Relaxed surfaces of Sc4NiZn (F-43m)

Miller indices refer to the conventional cell with roughly a = 12.3 Å. A slab's termination, or an adsorbate's site, needn't be the most stable one. Unless it was free, the lattice is the bulk crystal's, which may come from another functional.

A (111) slab (8 Ni, 32 Sc and 8 Zn atoms), relaxed in r2SCAN with the first 20 atoms held:
48
Lattice="8.7346 0 0 -4.3673 7.5644 0 0 0 27.676" pbc="T T F"
Sc 1.656 0.956 11.332
Sc 7.079 0.956 11.332
Sc 4.367 5.653 11.332
Zn 4.367 0.931 12.984
Zn 2.99 3.317 12.984
Zn 5.744 3.317 12.984
Ni 0 0 13.08
Sc 0 3.161 13.094
Sc -1.63 5.984 13.094
Sc 1.63 5.984 13.094
Sc 1.831 1.057 14.582
Sc 6.903 1.057 14.582
Sc 4.367 5.45 14.582
Zn 4.367 2.521 15.233
Sc -1.656 4.087 15.76
Sc 1.656 4.087 15.76
Sc 0 6.955 15.76
Ni 0 2.12 16.079
Ni -2.531 6.504 16.079
Ni 2.531 6.504 16.079
Sc 4.367 0.411 7.532
Sc 2.54 3.577 7.532
Sc 6.195 3.577 7.532
Zn 0 5.043 8.231
Sc 0 1.974 8.701
Sc -2.658 6.577 8.701
Sc 2.658 6.577 8.701
Ni 2.524 1.457 8.903
Ni 6.211 1.457 8.903
Ni 4.367 4.65 8.903
Sc 4.367 2.521 10.372
Sc -1.632 4.1 10.439
Sc 1.632 4.1 10.439
Sc 0 6.928 10.439
Sc 0 0 17.411
Sc 2.758 1.592 17.586
Sc 5.977 1.592 17.586
Sc 4.367 4.38 17.586
Sc 0 3.145 18.459
Sc -1.644 5.992 18.459
Sc 1.644 5.992 18.459
Zn 1.351 0.78 19.907
Zn 7.384 0.78 19.907
Zn 4.367 6.004 19.907
Sc 4.367 0.551 20.204
Sc 2.66 3.507 20.204
Sc 6.074 3.507 20.204
Ni 0 5.043 20.195

A (110) slab (12 Ni, 48 Sc and 12 Zn atoms), relaxed in r2SCAN with the first 24 atoms held:
72
Lattice="8.7346 0 0 0 12.3526 0 0 0 26.6247" pbc="T T F"
Sc 0 0.783 11.817
Zn 2.99 0.974 11.817
Zn 5.744 0.974 11.817
Sc 4.367 3.835 11.817
Sc 0 5.393 11.817
Ni 1.836 7.966 11.817
Ni 6.898 7.966 11.817
Sc 4.367 8.518 11.817
Sc 1.831 10.559 11.817
Sc 6.903 10.559 11.817
Zn 4.367 11.379 13.194
Sc 1.63 3.088 13.447
Sc 7.105 3.088 13.447
Sc 2.712 6.176 13.473
Sc 6.023 6.176 13.473
Sc 0 7.97 13.648
Ni 0 10.563 13.654
Ni 4.367 4.387 14.348
Sc 4.367 1.793 14.353
Sc 1.656 0 14.529
Sc 7.079 0 14.529
Sc 2.737 9.264 14.555
Sc 5.997 9.264 14.555
Zn 0 5.202 14.807
Sc 4.367 11.8 7.424
Sc 0 2.122 7.512
Sc 2.565 4.315 7.498
Sc 6.17 4.315 7.498
Sc 4.367 7.111 7.487
Sc 0 9.864 7.538
Ni 2.566 1.695 7.628
Ni 6.169 1.695 7.628
Zn 1.339 7.082 7.735
Zn 7.396 7.082 7.735
Zn 0 5.037 8.787
Sc 2.763 9.282 9.115
Sc 5.971 9.282 9.115
Sc 1.69 0.017 9.223
Sc 7.045 0.017 9.223
Ni 4.367 4.454 9.212
Sc 4.367 1.909 9.335
Ni 0 10.587 9.891
Sc 2.722 6.17 10.142
Sc 6.012 6.17 10.142
Sc 0 8.055 10.059
Sc 1.6 3.085 10.166
Sc 7.134 3.085 10.166
Zn 4.367 11.4 10.395
Sc 4.367 11.529 16.146
Ni 2.47 1.842 16.24
Ni 6.264 1.842 16.24
Sc 0 2.397 16.225
Sc 2.572 4.467 16.193
Sc 6.163 4.467 16.193
Sc 4.367 7.052 16.191
Zn 1.405 7.19 16.212
Zn 7.329 7.19 16.212
Sc 0 10.009 16.171
Zn 0 5.164 17.624
Sc 1.66 -0.001 17.764
Sc 7.075 -0.001 17.764
Sc 4.367 1.964 17.772
Sc 2.68 9.356 17.839
Sc 6.054 9.356 17.839
Ni 4.367 4.537 18.174
Ni 0 10.323 18.604
Sc 0 7.86 18.677
Sc 1.714 3.198 18.783
Sc 7.02 3.198 18.783
Sc 2.71 6.252 18.764
Sc 6.025 6.252 18.764
Zn 4.367 11.633 18.854

A (331) slab (16 Ni, 64 Sc and 16 Zn atoms), relaxed in r2SCAN with the first 39 atoms held:
96
Lattice="8.7346 0 0 4.3673 19.0366 0 0 0 26.3884" pbc="T T F"
Zn 2.99 1.95 11.33
Zn 5.744 1.95 11.33
Sc 8.735 1.764 11.374
Sc 7.079 13.647 11.359
Sc 10.39 13.647 11.359
Sc 8.735 9.179 11.508
Sc 2.712 7.393 11.748
Sc 6.023 7.393 11.748
Sc 6.198 18.293 11.965
Sc 11.271 18.293 11.965
Sc 2.737 10.647 12.093
Sc 5.997 10.647 12.093
Sc 1.63 4.382 12.432
Sc 7.105 4.382 12.432
Sc 8.735 16.306 12.434
Ni 6.204 15.769 12.56
Ni 11.266 15.769 12.56
Ni 4.367 5.852 13.011
Zn 4.367 0.37 13.118
Sc 4.367 13.265 13.15
Zn 8.735 6.752 13.271
Sc 8.735 11.748 13.508
Sc 4.367 3.329 13.611
Ni 4.367 18.718 13.752
Sc 1.656 1.624 14.193
Sc 7.079 1.624 14.193
Sc 4.367 8.778 14.208
Zn 7.357 8.963 14.164
Zn 10.112 8.963 14.164
Sc 4.367 16.193 14.342
Sc 7.079 14.407 14.582
Sc 10.39 14.407 14.582
Sc 2.536 6.27 14.799
Sc 6.198 6.27 14.799
Sc 7.105 17.661 14.927
Sc 10.365 17.661 14.927
Sc 8.735 4.283 15.268
Sc 2.737 11.395 15.266
Sc 5.997 11.395 15.266
Zn 8.735 5.641 7.753
Sc 4.367 16.342 8.006
Sc 8.735 8.566 8.085
Ni 4.367 4.522 8.28
Sc 8.735 13.847 8.523
Sc 2.661 6.642 8.609
Sc 6.073 6.642 8.609
Sc 4.367 2.064 8.752
Zn 5.748 13.972 8.829
Zn 11.721 13.972 8.829
Sc 1.67 0.437 9.037
Sc 7.065 0.437 9.037
Sc 6.942 11.314 9.143
Sc 10.528 11.314 9.143
Sc 1.681 3.698 9.256
Sc 7.054 3.698 9.256
Sc 4.367 9.324 9.646
Ni 6.872 8.789 9.714
Ni 10.597 8.789 9.714
Sc 7.1 16.418 9.685
Sc 10.37 16.418 9.685
Ni 4.367 17.936 9.962
Sc 8.735 6.241 10.327
Zn 4.367 12.304 10.34
Zn 8.735 18.744 10.448
Sc 4.367 4.745 10.697
Ni 8.735 11.685 10.891
Sc 4.367 15.459 10.863
Ni 2.463 3.748 15.473
Ni 6.271 3.748 15.473
Sc 4.367 1.128 16.021
Zn 8.735 7.401 16.039
Ni 8.735 13.03 16
Zn 4.367 13.707 16.153
Sc 8.735 10.456 16.294
Sc 4.367 18.702 16.295
Ni 4.367 6.717 16.699
Sc 2.684 8.646 16.915
Sc 6.051 8.646 16.915
Sc 8.735 15.814 16.902
Zn 5.75 15.956 16.897
Zn 11.719 15.956 16.897
Sc 4.367 4.168 16.97
Sc 1.632 2.259 17.385
Sc 7.103 2.259 17.385
Sc 1.655 5.704 17.672
Sc 7.079 5.704 17.672
Sc 6.852 13.311 17.651
Sc 10.617 13.311 17.651
Ni 6.915 10.729 17.965
Ni 10.555 10.729 17.965
Sc 4.367 11.184 18.061
Sc 6.942 18.34 18.082
Sc 10.527 18.34 18.082
Ni 8.735 0.524 18.547
Zn 4.367 1.643 18.616
Sc 8.735 8.878 18.803

A (100) slab (8 Ni, 32 Sc and 8 Zn atoms), relaxed in r2SCAN with the first 19 atoms held:
48
Lattice="8.7346 0 0 0 8.7346 0 0 0 26.4367" pbc="T T F"
Zn 2.99 4.367 10.863
Zn 5.744 4.367 10.863
Sc 0 4.367 11.054
Sc 1.656 1.656 11.837
Sc 7.079 1.656 11.837
Sc 1.656 7.079 11.837
Sc 7.079 7.079 11.837
Sc 4.367 0 12.62
Zn 4.367 2.99 12.81
Zn 4.367 5.744 12.81
Ni 0 2.531 13.626
Sc 1.831 4.367 13.63
Sc 6.903 4.367 13.63
Ni 0 6.204 13.626
Sc 0 0 14.178
Sc 2.737 1.63 14.925
Sc 5.997 1.63 14.925
Sc 2.737 7.105 14.925
Sc 5.997 7.105 14.925
Sc 2.662 0 7.559
Sc 6.072 0 7.559
Ni 4.367 1.937 7.642
Ni 4.367 6.798 7.642
Sc 4.367 4.367 7.997
Sc 1.653 2.709 8.771
Sc 7.081 2.709 8.771
Sc 1.653 6.026 8.771
Sc 7.081 6.026 8.771
Sc 0 0 9.526
Ni 2.5 0 10.022
Ni 6.235 0 10.022
Sc 4.367 1.825 10.064
Sc 4.367 6.91 10.064
Sc 4.367 4.367 15.693
Sc 0 2.607 16.157
Sc 0 6.127 16.157
Ni 1.876 4.367 16.297
Ni 6.859 4.367 16.297
Zn 1.507 0 16.982
Zn 7.227 0 16.982
Sc 4.367 0 17.124
Sc 2.612 2.676 17.943
Sc 6.123 2.676 17.943
Sc 2.612 6.059 17.943
Sc 6.123 6.059 17.943
Zn 0 1.324 18.616
Zn 0 7.41 18.616
Sc 0 4.367 18.766
